Relaxed point defects in CoIr3Mo4 (Pmm2)

Each is one defect in a periodic cell, named by the atoms that it adds and removes. Nearby atoms may have rearranged, and its site needn't be the most stable one. Unless it was free, the lattice is the bulk crystal's, which may come from another functional.

One Co vacancy (Co7Ir24Mo32, net moment 0.8 μB), relaxed in r2SCAN:
63
Lattice="0 0 -9.543 8.8102 0 4.7715 0 -10.92 0" pbc="T T T"
Mo 0 -9.548 -7.95
Mo 0 -1.372 -7.95
Mo -0.001 -6.802 -7.94
Mo -0.001 -4.118 -7.94
Mo 2.182 -9.55 -6.251
Mo 2.211 -6.801 -6.284
Mo 2.211 -4.119 -6.284
Mo 2.182 -1.37 -6.251
Ir 0.001 -8.166 -5.586
Ir 4.391 -8.198 -5.579
Co 4.409 -5.46 -5.584
Ir 0.001 -2.754 -5.586
Ir 4.391 -2.722 -5.579
Co 4.429 0 -5.602
Ir 6.606 -5.46 -3.953
Ir 2.213 0 -3.969
Ir 2.2 -8.191 -3.902
Ir 6.599 -8.192 -3.906
Ir 2.202 -5.46 -3.949
Ir 2.2 -2.729 -3.902
Ir 6.599 -2.728 -3.906
Ir 6.619 0 -3.936
Mo 4.414 -9.58 -3.16
Mo 0 -6.799 -3.155
Mo 4.406 -6.798 -3.162
Mo 0 -4.121 -3.155
Mo 4.406 -4.122 -3.162
Mo 4.414 -1.34 -3.16
Mo 2.199 -9.569 -1.501
Mo 6.63 -9.55 -1.48
Mo 2.204 -6.811 -1.504
Mo 6.601 -6.802 -1.515
Mo 2.204 -4.109 -1.504
Mo 6.601 -4.118 -1.515
Mo 2.199 -1.351 -1.501
Mo 6.63 -1.37 -1.48
Ir 0 -8.199 -0.803
Ir 4.418 -8.199 -0.808
Co 4.41 -5.46 -0.816
Co 8.807 -5.46 -0.807
Ir 0 -2.721 -0.803
Ir 4.418 -2.72 -0.808
Co 4.382 0 -0.838
Ir 2.204 -5.46 0.817
Ir 6.607 -5.46 0.824
Ir 2.191 0 0.836
Ir 6.596 0 0.801
Ir 2.211 -8.191 0.865
Ir 6.61 -8.19 0.868
Ir 2.211 -2.729 0.865
Ir 6.61 -2.73 0.868
Mo 4.397 -9.579 1.613
Mo 8.809 -9.585 1.6
Mo 4.405 -6.798 1.608
Mo 4.405 -4.122 1.608
Mo 4.397 -1.341 1.613
Mo 8.809 -1.335 1.6
Mo 6.611 -9.568 3.267
Mo 6.604 -6.81 3.264
Mo 6.604 -4.11 3.264
Mo 6.611 -1.352 3.267
Co 8.808 0 3.935
Co 8.806 -5.46 3.959
